Relaxed structures: Im-3m Na(100) on Pm-3m YMg(100)

4 cells of Na(100) on 5 of YMg(100), with [010] along [012]; the film is strained by +1.6% and +1.6% in the plane and −1.5% along its normal. The learned potential PET-MAD placed the film on the substrate, for up to three pairs of terminations. DFT then relaxed up to 6 Å on each side of the interface, with the rest of the substrate held and the rest of the film rigid, and the same atoms of each slab alone.

The interface (Mg20Na24Y20), relaxed in r2SCAN+rVV10:
64
Lattice="3.8025 7.6049 0 -7.6049 3.8025 0 0 0 40.32" pbc="T T F"
Mg -1.902 1.901 7.195
Mg -5.704 5.703 7.195
Mg -1.902 5.703 7.195
Mg 1.901 5.703 7.195
Mg -1.902 9.506 7.195
Y -3.805 3.802 9.138
Y -0.002 3.802 9.138
Y -3.805 7.605 9.138
Y -0.002 7.605 9.138
Y 3.8 7.605 9.138
Mg -1.9 1.901 11.049
Mg -5.702 5.703 11.049
Mg -1.9 5.703 11.049
Mg 1.903 5.703 11.049
Mg -1.9 9.506 11.049
Y 0 0 12.922
Y -3.803 3.803 12.922
Y 0 3.803 12.922
Y -3.803 7.605 12.922
Y 0 7.605 12.922
Mg -1.901 1.901 14.824
Mg -5.704 5.704 14.824
Mg -1.901 5.704 14.824
Mg 1.901 5.704 14.824
Mg -1.901 9.506 14.824
Y -0.003 0.002 16.681
Y -3.8 3.808 16.683
Y -0.001 3.802 16.668
Y -3.801 7.597 16.685
Y 0.013 7.601 16.686
Mg -1.898 1.919 18.532
Mg -5.713 5.706 18.524
Mg -1.88 5.703 18.536
Mg 1.906 5.682 18.528
Mg -1.897 9.495 18.507
Y -3.832 3.825 20.334
Y 0.02 3.801 20.324
Y 3.784 7.572 20.322
Y -3.771 7.574 20.358
Y 0.032 7.63 20.352
Na -1.976 2.141 22.87
Na -5.971 5.515 22.936
Na 2.077 5.503 22.929
Na -1.688 5.794 22.894
Na -1.865 9.497 23.47
Na -3.881 6.36 25.195
Na -0.044 3.969 25.336
Na 1.611 7.71 25.288
Na -3.213 3.142 26.901
Na -6.704 4.752 26.97
Na -1.139 7.022 27.215
Na -4.744 8.913 27.264
Na -0.128 4.071 29.429
Na -3.93 5.972 29.429
Na 1.774 7.873 29.429
Na -2.029 9.774 29.429
Na -2.991 3.105 31.477
Na -6.794 5.006 31.477
Na -1.09 6.907 31.477
Na -4.893 8.809 31.477
Na -0.139 4.06 33.534
Na -3.942 5.961 33.534
Na 1.762 7.862 33.534
Na -2.041 9.763 33.534

The strained slab of Im-3m Na(100) alone (Na24), relaxed in r2SCAN+rVV10:
24
Lattice="3.8025 7.6049 0 -7.6049 3.8025 0 0 0 24" pbc="T T F"
Na -2.957 3.105 6.597
Na -6.76 5.006 6.597
Na -1.056 6.908 6.597
Na -4.859 8.809 6.597
Na -0.107 4.055 8.705
Na -3.91 5.957 8.705
Na 1.794 7.858 8.705
Na -2.009 9.759 8.705
Na -2.961 3.104 10.849
Na -6.763 5.005 10.849
Na -1.06 6.906 10.849
Na -4.862 8.807 10.849
Na -0.11 4.054 13.027
Na -3.912 5.955 13.027
Na 1.792 7.856 13.027
Na -2.011 9.758 13.027
Na -2.974 3.089 15.076
Na -6.776 4.99 15.076
Na -1.072 6.891 15.076
Na -4.875 8.792 15.076
Na -0.121 4.043 17.133
Na -3.924 5.944 17.133
Na 1.78 7.846 17.133
Na -2.023 9.747 17.133

The interface (Mg20Na24Y20), relaxed in r2SCAN+rVV10:
64
Lattice="3.8025 7.6049 0 -7.6049 3.8025 0 0 0 38.4" pbc="T T F"
Y -0.003 0.002 6.533
Y -3.805 3.805 6.533
Y -0.003 3.804 6.533
Y -3.805 7.607 6.533
Y -0.003 7.607 6.533
Mg -1.902 1.904 8.36
Mg -5.704 5.707 8.36
Mg -1.902 5.707 8.36
Mg 1.901 5.707 8.36
Mg -1.902 9.509 8.36
Y -0.004 0.003 10.257
Y -3.807 3.805 10.257
Y -0.004 3.805 10.257
Y -3.807 7.607 10.257
Y -0.004 7.607 10.257
Mg -1.901 1.901 12.15
Mg -5.704 5.704 12.15
Mg -1.901 5.704 12.15
Mg 1.901 5.704 12.15
Mg -1.901 9.506 12.15
Y 0 0 14.051
Y -3.803 3.803 14.051
Y 0 3.803 14.051
Y -3.803 7.605 14.051
Y 0 7.605 14.051
Mg -1.89 1.902 15.88
Mg -5.702 5.713 15.88
Mg -1.898 5.694 15.881
Mg 1.893 5.702 15.88
Mg -1.899 9.506 15.88
Y -7.587 3.807 17.733
Y -3.793 3.788 17.732
Y -3.803 7.621 17.735
Y -0.012 7.599 17.734
Y 0.006 3.8 17.792
Mg -1.863 1.831 19.72
Mg -5.626 5.734 19.724
Mg -1.964 5.665 19.715
Mg 1.871 5.773 19.723
Mg -1.892 9.513 19.651
Na -7.367 3.897 21.647
Na -0.236 7.512 21.644
Na -3.876 7.835 21.639
Na -3.688 3.566 21.656
Na 0.012 3.803 22.212
Na -3.926 5.707 24.015
Na 1.886 7.656 24.008
Na -1.925 9.527 24.111
Na -0.948 6.451 25.738
Na -2.684 2.936 25.792
Na -6.764 4.965 25.835
Na -5.004 8.534 25.779
Na -0.047 3.826 28.142
Na -3.849 5.727 28.142
Na 1.854 7.629 28.142
Na -1.948 9.53 28.142
Na -2.911 2.861 30.19
Na -6.713 4.762 30.19
Na -1.01 6.663 30.19
Na -4.812 8.564 30.19
Na -0.059 3.815 32.247
Na -3.861 5.717 32.247
Na 1.843 7.618 32.247
Na -1.96 9.519 32.247
